Relaxed structures from a DFT study of a 3-layer stack of InSe in AbbA BccB CaaC stacking; sites lettered from the bottom, anions in capitals

They can include metastable forms, forms that only their symmetry keeps from distorting, and reference structures, such as a clean host or a free molecule. Many lattices were held, and may come from another functional.

A free-standing sheet (6 In and 6 Se atoms), relaxed in optB86b-vdW:
12
Lattice="3.4831 -2.011 0 3.4831 2.011 0 0 0 37" pbc="T T F"
Se 0 0 7.375
In 2.322 0 8.679
In 2.322 0 11.477
Se 0 0 12.784
Se 2.322 0 15.796
In 4.644 0 17.1
In 4.644 0 19.899
Se 2.322 0 21.206
Se 4.644 0 24.217
In 0 0 25.522
In 0 0 28.32
Se 4.644 0 29.625
